Relaxed structures from a DFT study of Ca on C's site in SiC (P63mc)

They can include metastable forms and reference structures, such as a clean host or a free molecule. Learned potentials proposed many of the starting structures, and made any amorphous part.

A periodic cell (C47CaSi48, charge -2), relaxed in r2SCAN:
96
Lattice="0 0 10.0772 9.2335 5.3309 0 0 10.6619 0" pbc="T T T"
Si 3.084 5.346 0.017
Si 6.148 10.675 0.015
C 4.538 2.624 1.837
C 6.12 5.371 1.813
C 4.702 7.958 1.833
C 3.108 10.708 1.817
C 1.533 2.703 1.878
C 3.083 5.333 1.893
C 1.547 7.916 1.857
C 7.699 8.028 1.873
C 9.232 10.638 1.879
C 6.141 10.659 1.89
C 7.69 13.25 1.858
Ca 0.008 9.795 2.181
Si 3.024 1.768 2.482
Si 4.603 4.394 2.512
Si 1.549 4.451 2.504
Si 0.001 7.039 2.513
Si 3.144 7.125 2.533
Si 6.207 7.096 2.479
Si 9.232 7.093 2.532
Si 4.621 9.722 2.514
Si 7.678 9.777 2.502
Si 6.089 12.454 2.531
Si 6.865 4.005 2.8
Si 2.375 9.332 2.807
C 3.059 1.786 4.395
C 7.675 4.44 4.418
C 1.536 4.471 4.401
C 4.58 4.454 4.424
C 0.001 7.12 4.411
C 3.091 7.094 4.437
C 6.174 7.115 4.394
C 1.556 9.774 4.417
C 4.653 9.79 4.426
C 7.694 9.802 4.399
C 6.142 12.423 4.435
C -0.001 1.874 4.472
Si 1.531 2.709 5.034
Si 4.604 2.673 5.028
Si 0.001 5.337 5.031
Si 6.129 5.351 5.046
Si 9.23 5.401 4.968
Si 4.633 8.005 5.025
Si 7.703 8.039 5.034
Si 3.105 10.684 5.048
Si 3.064 5.335 5.059
Si 1.549 7.985 5.065
Si 6.171 10.666 5.059
Si 7.684 13.317 5.065
C 1.549 2.7 6.91
C 4.61 2.675 6.921
C 0.001 5.346 6.923
C 3.07 5.342 6.939
C 6.14 5.338 6.912
C 9.232 5.346 6.873
C 1.545 8.001 6.933
C 4.625 8.007 6.919
C 7.686 8.03 6.908
C 3.091 10.671 6.914
C 6.167 10.673 6.939
C 7.691 13.331 6.933
Si 1.552 0.92 7.505
Si 0.002 3.565 7.546
Si 7.681 6.251 7.501
Si 0.002 8.904 7.541
Si 3.086 8.895 7.55
Si 3.078 3.571 7.565
Si 6.151 3.563 7.551
Si 1.538 6.228 7.569
Si 4.61 6.232 7.555
Si 6.16 8.899 7.563
Si 4.627 11.561 7.555
Si 7.7 11.556 7.57
C 1.581 0.947 9.356
C 0.002 3.567 9.441
C 3.079 3.583 9.444
C 6.151 3.561 9.443
C 4.611 6.229 9.431
C 7.652 6.278 9.353
C 0.003 8.904 9.42
C 3.086 8.896 9.442
C 6.16 8.914 9.441
C 4.623 11.559 9.43
C 1.539 6.227 9.451
C 7.698 11.554 9.452
Si 6.167 5.352 10.043
Si 9.23 5.463 9.957
Si 3.066 10.688 10.046
Si 1.547 2.682 10.075
Si 4.593 2.666 10.067
Si 0.001 5.338 10.075
Si 1.539 8.008 10.059
Si 4.641 7.999 10.063
Si 7.688 8.012 10.072
Si 7.698 13.337 10.059

A periodic cell (C47CaSi48, atomic moments summing to 1 μB), relaxed in r2SCAN:
96
Lattice="0 0 10.0772 9.2335 5.3309 0 0 10.6619 0" pbc="T T T"
C 1.525 7.923 1.832
C 7.621 8.023 1.831
C 1.579 2.705 1.878
C 4.622 2.669 1.876
C 3.073 5.317 1.877
C 6.107 5.318 1.863
C 4.655 7.957 1.852
C 3.134 10.675 1.879
C 6.142 10.667 1.878
C 9.22 10.717 1.851
C 7.658 13.291 1.864
Ca 0.734 0.423 2.278
Si 3.128 1.806 2.53
Si 4.596 4.434 2.506
Si 7.635 4.408 2.452
Si 1.517 4.495 2.526
Si 3.114 7.067 2.506
Si 6.163 7.077 2.495
Si 4.655 9.732 2.526
Si 7.679 9.825 2.506
Si 6.136 12.427 2.507
Si 9.21 12.462 2.495
Si 9.175 8.022 2.798
Si 2.303 9.266 2.8
C 3.064 1.769 4.42
C 4.599 4.428 4.399
C 7.658 4.421 4.403
C 1.536 4.452 4.427
C 3.075 7.074 4.414
C 6.151 7.093 4.396
C 9.223 7.132 4.424
C 1.555 9.753 4.425
C 4.623 9.767 4.427
C 7.663 9.789 4.414
C 6.134 12.432 4.399
C 9.218 12.443 4.397
Si 4.611 2.663 5.038
Si 6.136 5.313 5.018
Si 9.192 5.307 5.014
Si 4.612 7.98 5.031
Si 9.217 10.665 5.031
Si 7.668 13.319 5.018
Si 1.548 2.679 5.076
Si 3.079 5.312 5.054
Si 1.528 7.952 5.06
Si 7.652 8.01 5.059
Si 3.094 10.664 5.077
Si 6.139 10.673 5.054
C 1.526 2.659 6.944
C 4.6 2.656 6.922
C 3.065 5.313 6.933
C 6.13 5.318 6.901
C 9.214 5.32 6.895
C 1.53 7.976 6.923
C 4.601 7.983 6.918
C 7.672 8 6.923
C 3.065 10.654 6.944
C 6.132 10.661 6.933
C 9.214 10.656 6.918
C 7.67 13.312 6.901
Si 6.141 3.546 7.544
Si 7.657 6.214 7.517
Si 9.21 14.186 7.518
Si 1.515 0.875 7.558
Si 3.068 3.544 7.567
Si 1.526 6.199 7.555
Si 4.6 6.207 7.55
Si 3.067 8.871 7.555
Si 6.131 8.884 7.555
Si 9.215 8.882 7.555
Si 4.602 11.548 7.568
Si 7.674 11.542 7.55
C 6.137 3.544 9.439
C 1.524 6.203 9.436
C 4.585 6.204 9.435
C 7.623 6.223 9.385
C 3.063 8.87 9.448
C 6.133 8.882 9.436
C 9.213 8.881 9.448
C 7.665 11.531 9.434
C 9.2 14.154 9.386
C 1.496 0.864 9.46
C 3.061 3.539 9.453
C 4.595 11.545 9.453
Si 9.103 5.257 9.964
Si 1.516 7.981 10.047
Si 7.669 7.985 10.047
Si 1.514 2.658 10.065
Si 4.599 2.657 10.07
Si 3.056 5.319 10.073
Si 6.116 5.324 10.06
Si 4.611 7.974 10.062
Si 3.058 10.645 10.065
Si 6.134 10.65 10.073
Si 9.211 10.67 10.063
Si 7.668 13.297 10.06

A periodic cell (C47CaSi48, charge +2), relaxed in r2SCAN:
96
Lattice="0 0 10.0772 9.2335 5.3309 0 0 10.6619 0" pbc="T T T"
Si 1.554 2.691 0.016
Si 4.612 2.663 0.01
Si 0.016 5.341 0.024
Si 3.075 5.349 0.027
Si 1.557 8.027 0.005
Si 4.633 8.006 0.023
Si 7.73 7.997 0.005
Si 6.169 10.65 0.027
Si 3.106 10.663 0.016
Ca 8.58 15.607 1.268
C 1.596 2.709 1.904
C 4.604 2.659 1.867
C 0.02 5.344 1.904
C 3.072 5.369 1.902
C 6.138 5.352 1.855
C 7.766 7.918 1.904
C 4.638 8.007 1.903
C 1.507 8.1 1.906
C 6.182 10.637 1.902
C 3.141 10.691 1.904
C 7.703 13.3 1.857
Si 3.117 1.801 2.529
Si 4.613 4.428 2.542
Si 1.559 4.485 2.536
Si 0 7.127 2.538
Si 3.09 7.142 2.534
Si 6.173 7.098 2.538
Si 4.663 9.77 2.535
Si 7.73 9.766 2.534
Si 6.14 12.444 2.542
Si 0.149 1.844 2.652
Si 1.674 9.867 2.658
Si 6.967 4.022 2.903
C 3.09 1.784 4.425
C 1.543 4.456 4.423
C 4.59 4.457 4.44
C 0.003 7.118 4.431
C 3.084 7.119 4.42
C 6.167 7.105 4.43
C 4.631 9.77 4.423
C 7.708 9.773 4.42
C 6.154 12.407 4.44
C 0.028 1.798 4.504
C 7.68 4.433 4.547
C 1.572 9.786 4.506
Si 0.014 0.008 5.048
Si 0.009 5.332 5.047
Si 1.558 7.985 5.047
Si 4.623 8.003 5.047
Si 7.695 8.017 5.046
Si 1.579 2.7 5.059
Si 4.628 2.672 5.051
Si 3.067 5.348 5.059
Si 6.113 5.345 5.09
Si 6.165 10.643 5.058
Si 3.129 10.679 5.059
Si 7.685 13.282 5.09
C 1.57 2.713 6.929
C 4.629 2.672 6.941
C 0.01 5.334 6.938
C 3.076 5.348 6.946
C 6.12 5.339 6.947
C 1.568 7.98 6.922
C 4.625 8.004 6.938
C 7.696 8.03 6.922
C 3.135 10.665 6.929
C 6.17 10.652 6.946
C 7.683 13.292 6.947
C 0.016 0.009 7.04
Si 1.698 0.98 7.496
Si 7.588 6.293 7.495
Si 0.01 8.756 7.495
Si 0.015 3.568 7.569
Si 3.109 3.587 7.579
Si 6.156 3.554 7.563
Si 1.547 6.213 7.582
Si 4.591 6.241 7.577
Si 3.097 8.89 7.568
Si 6.154 8.895 7.581
Si 7.701 11.517 7.577
Si 4.661 11.56 7.58
Si 0.061 0.035 9.006
C 1.599 0.923 9.413
C 6.158 3.555 9.447
C 7.691 6.231 9.38
C 0.008 8.875 9.377
C 0.02 3.561 9.462
C 3.089 3.575 9.466
C 1.542 6.245 9.477
C 4.605 6.242 9.462
C 3.094 8.899 9.462
C 6.179 8.875 9.475
C 4.64 11.55 9.467
C 7.708 11.528 9.463
Si 6.107 5.329 10.04
Si 7.668 13.285 10.04

A periodic cell (C47CaSi48, charge +2, atomic moments summing to 1 μB), relaxed in r2SCAN:
96
Lattice="0 0 10.0772 9.2335 5.3309 0 0 10.6619 0" pbc="T T T"
Si 1.548 2.685 0.022
Si 4.61 2.661 0.011
Si 0.016 5.339 0.024
Si 3.077 5.342 0.02
Si 1.567 8.009 0.019
Si 4.632 8.006 0.023
Si 7.72 8.014 0.018
Si 3.099 10.659 0.022
Si 6.165 10.655 0.02
Ca 8.639 4.99 1.306
C 1.585 2.71 1.903
C 4.611 2.662 1.885
C 0.013 5.343 1.903
C 6.141 5.345 1.882
C 3.075 5.354 1.895
C 1.552 8.013 1.907
C 4.634 8.001 1.903
C 7.716 7.998 1.907
C 6.173 10.647 1.895
C 3.138 10.678 1.903
C 7.7 13.307 1.882
Si 3.091 1.785 2.53
Si 4.568 4.438 2.529
Si 1.553 4.473 2.53
Si 0.02 7.116 2.543
Si 3.094 7.12 2.529
Si 6.173 7.121 2.543
Si 4.649 9.77 2.53
Si 7.713 9.781 2.529
Si 6.127 12.399 2.529
Si 0.081 1.847 2.617
Si 1.638 9.808 2.617
Si 6.984 4.032 2.908
C 3.088 1.783 4.425
C 1.55 4.46 4.419
C 4.61 4.452 4.431
C 0.014 7.119 4.435
C 3.096 7.115 4.419
C 6.172 7.114 4.435
C 4.638 9.774 4.419
C 7.71 9.786 4.419
C 6.161 12.428 4.431
C 0.021 1.813 4.502
C 7.685 4.437 4.537
C 1.58 9.774 4.502
Si 0.031 0.018 5.02
Si 4.621 2.668 5.05
Si 0.015 5.334 5.048
Si 1.571 7.988 5.048
Si 4.627 8.007 5.048
Si 7.703 8.028 5.048
Si 1.57 2.701 5.051
Si 3.075 5.349 5.054
Si 6.118 5.363 5.092
Si 6.17 10.65 5.054
Si 3.124 10.671 5.051
Si 7.704 13.279 5.092
C 1.57 2.712 6.926
C 4.63 2.673 6.939
C 0.014 5.335 6.939
C 3.087 5.343 6.941
C 6.125 5.337 6.948
C 1.573 7.977 6.926
C 4.628 8.006 6.939
C 7.695 8.035 6.926
C 3.134 10.665 6.926
C 6.171 10.663 6.941
C 7.685 13.297 6.948
C 0.015 0.008 7.044
Si 1.697 0.979 7.495
Si 7.589 6.3 7.5
Si 0.017 8.752 7.5
Si 0.016 3.569 7.572
Si 3.107 3.582 7.578
Si 6.154 3.553 7.567
Si 1.553 6.208 7.579
Si 4.596 6.243 7.579
Si 3.099 8.891 7.572
Si 6.154 8.902 7.579
Si 7.705 11.519 7.579
Si 4.656 11.56 7.577
Si 0.058 0.033 9.002
C 1.593 0.92 9.412
C 7.689 6.234 9.396
C 0.01 8.872 9.397
C 0.017 3.56 9.464
C 3.088 3.568 9.466
C 6.156 3.554 9.454
C 1.546 6.234 9.47
C 4.613 6.236 9.466
C 3.092 8.896 9.464
C 6.172 8.883 9.469
C 7.707 11.539 9.466
C 4.634 11.552 9.466
Si 6.118 5.325 10.05
Si 7.671 13.298 10.05

A periodic cell (C47CaSi48, charge +4), relaxed in r2SCAN:
96
Lattice="0 0 10.0772 9.2335 5.3309 0 0 10.6619 0" pbc="T T T"
Si 1.546 2.685 0.012
Si 4.609 2.661 0.004
Si 0.014 5.339 0.017
Si 3.066 5.348 0.006
Si 1.557 8.023 0
Si 4.63 8.004 0.017
Si 7.727 7.999 0
Si 6.165 10.642 0.005
Si 3.098 10.658 0.011
Ca 8.639 4.99 1.229
C 1.6 2.703 1.904
C 4.634 2.675 1.895
C 6.147 5.316 1.897
C 0.011 5.35 1.901
C 3.05 5.386 1.886
C 7.761 7.903 1.903
C 4.639 7.997 1.901
C 1.491 8.1 1.903
C 6.187 10.609 1.886
C 3.14 10.697 1.904
C 7.676 13.327 1.897
Si 3.113 1.798 2.546
Si 1.546 4.481 2.537
Si 4.523 4.455 2.521
Si 3.083 7.156 2.536
Si 4.654 9.76 2.536
Si 7.74 9.751 2.536
Si 6.119 12.351 2.521
Si 0.002 7.12 2.561
Si 6.168 7.104 2.56
Si 0.144 1.858 2.668
Si 1.682 9.857 2.667
Si 7.023 4.054 2.906
C 3.094 1.787 4.433
C 4.628 4.446 4.415
C 1.555 4.457 4.42
C 0.013 7.116 4.441
C 3.092 7.123 4.418
C 6.169 7.115 4.441
C 4.638 9.78 4.42
C 7.715 9.778 4.418
C 6.164 12.447 4.415
C 0.027 1.802 4.514
C 7.674 4.431 4.529
C 1.573 9.784 4.513
Si 3.078 5.353 5.05
Si 6.175 10.651 5.049
Si 0.028 0.016 5.056
Si 1.583 2.704 5.067
Si 4.621 2.668 5.06
Si 0.018 5.328 5.056
Si 6.11 5.375 5.1
Si 1.566 7.984 5.057
Si 4.624 8.013 5.056
Si 7.698 8.026 5.058
Si 3.133 10.681 5.067
Si 7.71 13.266 5.1
C 1.571 2.716 6.933
C 4.629 2.672 6.94
C 0.013 5.333 6.941
C 3.088 5.343 6.935
C 6.12 5.334 6.945
C 1.573 7.978 6.928
C 4.625 8.006 6.941
C 7.696 8.034 6.928
C 3.138 10.665 6.932
C 6.171 10.664 6.935
C 7.679 13.294 6.945
C 0.011 0.006 7.032
Si 1.708 0.986 7.494
Si 7.574 6.302 7.492
Si 0.012 8.738 7.493
Si 0.016 3.569 7.574
Si 3.109 3.584 7.579
Si 6.15 3.55 7.56
Si 1.552 6.208 7.576
Si 4.591 6.244 7.576
Si 3.099 8.891 7.574
Si 6.153 8.901 7.575
Si 7.704 11.515 7.576
Si 4.659 11.561 7.578
Si 0.056 0.032 8.956
C 1.582 0.913 9.414
C 6.149 3.55 9.449
C 7.683 6.219 9.389
C 9.228 14.206 9.39
C 0.016 3.559 9.466
C 3.086 3.568 9.472
C 1.538 6.243 9.471
C 4.608 6.233 9.466
C 3.09 8.896 9.466
C 6.176 8.872 9.47
C 4.633 11.55 9.471
C 7.702 11.536 9.467
Si 6.105 5.314 10.031
Si 7.654 13.292 10.032

A periodic cell (C47CaSi48, charge -1, atomic moments summing to 0.5 μB), relaxed in r2SCAN:
96
Lattice="0 0 10.0772 9.2335 5.3309 0 0 10.6619 0" pbc="T T T"
Si 3.082 5.349 0.014
Si 6.15 10.677 0.011
C 4.543 2.627 1.837
C 6.117 5.369 1.82
C 4.696 7.96 1.835
C 3.107 10.707 1.822
C 1.547 2.715 1.865
C 3.082 5.334 1.892
C 1.541 7.92 1.867
C 7.685 8.038 1.862
C 9.231 10.637 1.877
C 6.139 10.66 1.888
C 7.696 13.255 1.867
Ca 0.007 9.801 2.25
Si 0 1.835 2.45
Si 3.038 1.768 2.482
Si 4.598 4.395 2.515
Si 1.552 4.463 2.504
Si 0 7.034 2.518
Si 3.14 7.122 2.535
Si 6.194 7.096 2.48
Si 4.625 9.723 2.518
Si 7.673 9.788 2.503
Si 6.091 12.451 2.535
Si 6.859 3.999 2.807
Si 2.383 9.327 2.814
C 0.001 1.806 4.401
C 3.065 1.773 4.391
C 4.579 4.445 4.427
C 1.531 4.452 4.399
C 0.001 7.111 4.416
C 3.087 7.082 4.439
C 6.169 7.102 4.391
C 1.559 9.759 4.429
C 4.656 9.778 4.429
C 7.699 9.783 4.398
C 6.146 12.413 4.438
C 7.673 15.089 4.427
Si -0.001 0.032 5.007
Si 1.536 2.68 5.012
Si 4.607 2.664 5.029
Si 0.001 5.327 5.032
Si 4.628 7.995 5.028
Si 7.7 8.01 5.011
Si 3.06 5.323 5.061
Si 6.123 5.342 5.053
Si 1.549 7.97 5.074
Si 3.112 10.675 5.053
Si 6.174 10.655 5.06
Si 7.685 13.302 5.073
C 0 0.012 6.894
C 1.541 2.686 6.896
C 4.611 2.671 6.919
C 0 5.34 6.921
C 3.066 5.337 6.94
C 6.142 5.337 6.921
C 1.54 7.998 6.946
C 4.623 8.002 6.92
C 7.694 8.016 6.895
C 3.091 10.669 6.92
C 6.168 10.669 6.939
C 7.695 13.329 6.945
Si 1.555 0.915 7.511
Si 0.002 3.563 7.542
Si 7.681 6.246 7.511
Si 3.076 3.566 7.554
Si 6.149 3.56 7.556
Si 1.536 6.221 7.571
Si 4.606 6.228 7.556
Si 0.001 8.903 7.556
Si 3.087 8.891 7.556
Si 6.161 8.896 7.552
Si 4.63 11.559 7.555
Si 7.7 11.552 7.571
C 1.579 0.948 9.376
C 0.001 3.569 9.436
C 3.08 3.586 9.435
C 6.151 3.563 9.446
C 4.61 6.23 9.433
C 7.657 6.276 9.377
C 3.086 8.896 9.447
C 6.157 8.915 9.432
C 4.625 11.561 9.431
C 1.535 6.232 9.454
C 0.002 8.931 9.457
C 7.699 11.561 9.454
Si 0 0.149 9.948
Si 6.156 5.349 10.05
Si 1.554 2.697 10.062
Si 4.594 2.667 10.064
Si 1.545 8.011 10.071
Si 4.641 7.999 10.063
Si 7.68 8.027 10.06
Si 3.077 10.684 10.051
Si 9.232 10.673 10.073
Si 7.692 13.34 10.07

A periodic cell (C47CaSi48, charge +1, atomic moments summing to 0.5 μB), relaxed in r2SCAN:
96
Lattice="0 0 10.0772 9.2335 5.3309 0 0 10.6619 0" pbc="T T T"
Si 1.552 2.689 0.025
Si 4.61 2.661 0.012
Si 0.018 5.34 0.028
Si 3.081 5.342 0.033
Si 1.567 8.01 0.022
Si 4.633 8.007 0.027
Si 7.721 8.014 0.02
Si 3.105 10.661 0.025
Si 6.167 10.659 0.033
Ca 8.608 4.984 1.318
C 1.58 2.713 1.905
C 0.018 5.342 1.905
C 3.092 5.343 1.906
C 6.146 5.362 1.859
C 1.564 8.008 1.909
C 4.637 8.005 1.905
C 7.719 8.007 1.908
C 3.137 10.673 1.904
C 6.172 10.668 1.906
C 4.588 13.309 1.866
C 7.719 13.303 1.86
Si 3.089 1.783 2.52
Si 4.622 4.411 2.544
Si 1.561 4.475 2.53
Si 0.021 7.12 2.531
Si 3.102 7.11 2.529
Si 6.177 7.118 2.531
Si 4.655 9.776 2.529
Si 7.709 9.792 2.529
Si 6.132 12.459 2.544
Si 0.081 1.847 2.613
Si 1.634 9.806 2.609
Si 6.949 4.011 2.903
C 3.084 1.781 4.421
C 1.544 4.46 4.421
C 4.59 4.455 4.445
C 0.008 7.12 4.429
C 3.092 7.113 4.422
C 6.17 7.109 4.429
C 4.635 9.769 4.421
C 7.706 9.783 4.421
C 6.154 12.409 4.445
C 0.021 1.811 4.499
C 7.683 4.436 4.536
C 1.578 9.774 4.497
Si 0.022 0.012 5.011
Si 1.568 2.7 5.046
Si 4.623 2.668 5.048
Si 0.009 5.336 5.044
Si 1.565 7.988 5.042
Si 4.626 8.001 5.044
Si 7.701 8.023 5.043
Si 3.121 10.669 5.045
Si 3.069 5.347 5.06
Si 6.118 5.348 5.087
Si 6.165 10.646 5.06
Si 7.692 13.285 5.087
C 1.57 2.711 6.924
C 4.628 2.671 6.941
C 0.012 5.334 6.937
C 3.079 5.347 6.948
C 6.125 5.339 6.948
C 1.571 7.978 6.923
C 4.626 8.005 6.937
C 7.695 8.033 6.923
C 3.133 10.665 6.923
C 6.171 10.655 6.948
C 7.687 13.296 6.948
C 0.017 0.009 7.045
Si 1.692 0.976 7.495
Si 7.596 6.295 7.499
Si 0.016 8.761 7.5
Si 0.016 3.567 7.57
Si 3.106 3.584 7.579
Si 6.157 3.554 7.567
Si 1.55 6.212 7.584
Si 4.595 6.242 7.579
Si 3.097 8.891 7.57
Si 6.155 8.898 7.583
Si 7.704 11.52 7.58
Si 4.657 11.558 7.579
Si 0.065 0.036 9.027
C 1.605 0.926 9.411
C 7.694 6.24 9.388
C 0.018 8.874 9.39
C 0.019 3.561 9.463
C 3.089 3.573 9.464
C 6.161 3.557 9.452
C 1.547 6.235 9.474
C 4.611 6.24 9.463
C 3.094 8.897 9.463
C 6.173 8.884 9.473
C 7.71 11.535 9.464
C 4.638 11.55 9.463
Si 6.119 5.333 10.051
Si 7.68 13.296 10.053

A periodic cell (C47CaSi48, charge +3, atomic moments summing to 0.5 μB), relaxed in r2SCAN:
96
Lattice="0 0 10.0772 9.2335 5.3309 0 0 10.6619 0" pbc="T T T"
Si 1.548 2.686 0.011
Si 4.608 2.661 0.004
Si 0.013 5.338 0.018
Si 3.067 5.347 0.012
Si 1.554 8.024 0.001
Si 4.629 8.005 0.018
Si 7.726 7.996 0.001
Si 6.163 10.643 0.012
Si 3.099 10.66 0.011
Ca 8.59 15.614 1.264
C 1.597 2.705 1.901
C 4.618 2.667 1.879
C 0.011 5.346 1.9
C 6.132 5.335 1.873
C 3.053 5.377 1.89
C 7.762 7.909 1.901
C 4.634 8 1.899
C 1.497 8.101 1.902
C 6.181 10.616 1.889
C 3.139 10.694 1.901
C 7.685 13.304 1.874
Si 3.115 1.8 2.536
Si 4.556 4.448 2.523
Si 1.548 4.482 2.534
Si 3.081 7.149 2.533
Si 6.168 7.099 2.546
Si 4.655 9.763 2.533
Si 7.733 9.755 2.534
Si 6.128 12.383 2.523
Si 9.231 12.454 2.547
Si 0.148 1.85 2.659
Si 1.677 9.864 2.66
Si 6.97 4.025 2.911
C 3.092 1.786 4.426
C 1.549 4.458 4.419
C 4.608 4.455 4.423
C 0.009 7.116 4.433
C 3.088 7.122 4.417
C 6.167 7.112 4.433
C 4.634 9.775 4.418
C 7.711 9.775 4.417
C 6.161 12.425 4.423
C 0.028 1.8 4.509
C 7.682 4.435 4.535
C 1.571 9.787 4.509
Si 4.626 2.671 5.049
Si 0.014 5.33 5.05
Si 1.561 7.985 5.05
Si 4.623 8.009 5.05
Si 7.696 8.021 5.049
Si 0.019 0.012 5.051
Si 1.582 2.703 5.06
Si 3.073 5.351 5.051
Si 6.113 5.362 5.092
Si 6.17 10.647 5.051
Si 3.131 10.681 5.06
Si 7.699 13.275 5.092
C 1.57 2.712 6.928
C 4.627 2.671 6.935
C 0.01 5.332 6.938
C 3.081 5.346 6.938
C 6.118 5.335 6.944
C 1.568 7.981 6.924
C 4.622 8.005 6.938
C 7.696 8.03 6.924
C 3.134 10.666 6.928
C 6.17 10.657 6.938
C 7.679 13.292 6.944
C 0.011 0.006 7.038
Si 1.698 0.98 7.493
Si 7.579 6.295 7.494
Si 0.008 8.747 7.494
Si 0.015 3.567 7.569
Si 3.108 3.586 7.574
Si 6.15 3.55 7.559
Si 1.547 6.211 7.575
Si 4.59 6.242 7.574
Si 3.096 8.891 7.569
Si 6.152 8.896 7.575
Si 7.701 11.515 7.574
Si 4.659 11.56 7.575
Si 0.056 0.032 8.984
C 1.587 0.917 9.412
C 6.15 3.55 9.445
C 7.684 6.221 9.388
C 9.229 14.204 9.387
C 0.016 3.558 9.463
C 3.084 3.57 9.465
C 1.537 6.243 9.47
C 4.603 6.237 9.461
C 3.089 8.897 9.463
C 6.175 8.871 9.469
C 4.633 11.548 9.465
C 7.702 11.528 9.462
Si 6.1 5.318 10.035
Si 7.655 13.284 10.035

A periodic cell (C47CaSi48, charge -2), relaxed in r2SCAN:
96
Lattice="0 0 10.0772 9.2335 5.3309 0 0 10.6619 0" pbc="T T T"
Si 4.629 2.671 0.011
Si 3.091 5.335 0.011
Si 1.545 8.006 0.002
Si 6.169 10.66 0.002
Si 0.063 1.812 1.618
C 1.645 2.725 1.866
C 0.021 5.323 1.873
C 6.16 5.332 1.881
C 3.1 5.353 1.897
C 1.555 7.998 1.89
C 4.615 8.015 1.885
C 7.662 8.02 1.893
C 0.005 10.619 1.893
C 3.083 10.68 1.873
C 6.167 10.672 1.889
C 4.648 13.331 1.897
C 7.711 13.312 1.885
Si 4.622 4.444 2.527
Si 1.566 4.458 2.537
Si 0.021 7.097 2.516
Si 3.089 7.122 2.549
Si 6.126 7.117 2.499
Si 1.558 9.777 2.516
Si 4.62 9.794 2.515
Si 7.709 9.787 2.516
Si 6.175 12.437 2.549
Si 3.106 12.452 2.537
Si 7.688 15.071 2.498
Ca 8.588 6.733 4.057
C 4.622 4.443 4.416
C 7.656 4.433 4.393
C 1.586 4.485 4.417
C 0.026 7.07 4.385
C 3.101 7.133 4.435
C 6.13 7.075 4.393
C 1.614 9.773 4.377
C 4.599 9.812 4.385
C 7.733 9.838 4.378
C 6.19 12.441 4.435
C 3.139 12.454 4.416
Si 1.55 2.671 5.048
Si 0.039 5.323 5.026
Si 3.1 5.359 5.043
Si 3.092 10.695 5.026
Si 4.653 13.329 5.043
Si 6.133 5.315 5.055
Si 1.527 7.99 5.07
Si 4.643 8.058 5.083
Si 6.147 10.65 5.07
Si 7.762 13.314 5.082
Si 7.037 8.425 5.353
Si 0.043 9.872 5.353
C 4.63 2.678 6.929
C 0.01 5.339 6.915
C 3.097 5.331 6.929
C 6.159 5.33 6.927
C 3.093 10.663 6.915
C 0.012 0.026 7.011
C 1.588 2.692 6.962
C 1.581 7.967 6.967
C 4.589 7.987 6.972
C 7.725 7.992 7.013
C 6.154 10.709 6.967
C 7.675 13.304 6.971
Si 1.568 0.912 7.541
Si 0.037 3.564 7.542
Si 0.013 8.85 7.535
Si 6.134 8.91 7.534
Si 3.107 3.568 7.56
Si 1.564 6.207 7.57
Si 4.614 6.229 7.572
Si 7.699 6.22 7.559
Si 3.081 8.883 7.58
Si 7.697 11.55 7.581
Si 4.622 11.573 7.57
Si 6.165 14.205 7.572
C 0.023 3.603 9.411
C 3.114 3.572 9.448
C 7.665 6.2 9.421
C 0.016 8.878 9.449
C 6.16 8.899 9.449
C 1.594 11.541 9.412
C 1.559 6.222 9.464
C 4.625 6.23 9.464
C 3.088 8.895 9.47
C 4.632 11.563 9.464
C 7.712 11.551 9.47
C 6.17 14.214 9.465
Si 0.013 0.039 10.043
Si 1.548 2.668 10.034
Si 7.737 7.986 10.042
Si 0.02 5.336 10.07
Si 6.157 5.33 10.067
Si 4.634 8.015 10.074
Si 3.095 10.673 10.07
Si 7.72 13.331 10.074

A periodic cell (C47CaSi48), relaxed in r2SCAN:
96
Lattice="0 0 10.0772 9.2335 5.3309 0 0 10.6619 0" pbc="T T T"
Si 0.014 5.334 0.004
Si 6.174 5.341 0.009
Si 1.55 7.989 0.02
Si 4.606 8.015 0.001
Si 3.087 10.673 0.003
Si 6.155 10.675 0.02
Si 7.705 13.309 0
C 1.765 2.796 1.705
C 0.024 5.339 1.886
C 3.12 5.362 1.877
C 6.191 5.351 1.921
C 1.555 7.999 1.903
C 4.592 8.037 1.885
C 7.739 8.035 1.876
C 0.055 10.681 1.876
C 3.096 10.678 1.886
C 6.166 10.675 1.903
C 4.665 13.348 1.878
C 7.717 13.286 1.885
Si 0.321 1.963 2.254
Si 1.584 4.485 2.506
Si 4.634 4.453 2.529
Si 0.029 7.099 2.536
Si 3.082 7.114 2.538
Si 6.091 7.178 2.479
Si 1.574 9.774 2.54
Si 4.623 9.804 2.536
Si 7.713 9.804 2.54
Si 6.163 12.44 2.538
Si 3.137 12.456 2.506
Si 7.723 15.015 2.48
Ca 8.09 6.449 3.738
C 3.013 1.764 4.38
C 1.496 4.392 4.381
C 4.597 4.431 4.416
C 0.002 7.105 4.425
C 3.077 7.062 4.425
C 1.632 9.663 4.429
C 4.616 9.778 4.425
C 7.645 9.909 4.428
C 6.117 12.462 4.425
C 6.106 7.16 4.471
C 7.714 15.037 4.471
Si 1.195 2.467 4.868
Si 4.554 2.656 5.026
Si 0.011 5.334 5.031
Si 3.038 5.281 5.026
Si 3.087 10.67 5.031
Si 6.104 5.301 5.096
Si 1.559 7.936 5.055
Si 4.579 8.007 5.072
Si 6.114 10.709 5.055
Si 7.685 13.29 5.072
Si 7.647 8.258 5.243
Si 0.202 10.49 5.242
C 1.477 2.63 6.873
C 4.603 2.658 6.908
C 3.065 5.322 6.908
C 1.532 7.976 6.944
C 3.07 10.661 6.926
C 6.135 10.665 6.944
C 9.229 10.656 6.926
C 6.147 5.326 6.958
C 4.591 7.998 6.956
C 7.683 13.303 6.955
C 7.641 8.034 7.065
C 0.006 10.597 7.065
Si 3.049 3.537 7.481
Si 1.541 0.892 7.569
Si 0.005 3.553 7.569
Si 1.537 6.203 7.562
Si 4.599 6.216 7.566
Si 7.693 6.218 7.586
Si 3.058 8.886 7.57
Si 6.108 8.905 7.615
Si 7.686 11.531 7.569
Si 4.602 11.556 7.562
Si 6.144 14.202 7.566
Si 9.227 14.163 7.615
C 3.128 3.583 9.367
C 1.564 0.902 9.452
C 0.024 3.568 9.452
C 1.553 6.219 9.457
C 4.632 6.235 9.463
C 7.71 6.228 9.477
C 0.01 8.861 9.493
C 3.071 8.896 9.461
C 6.14 8.906 9.493
C 7.701 11.538 9.461
C 4.624 11.563 9.457
C 6.177 14.221 9.463
Si 1.613 2.708 9.966
Si 4.631 2.68 10.061
Si 3.098 5.336 10.061
Si 7.706 8.019 10.071
Si 0.025 10.661 10.071
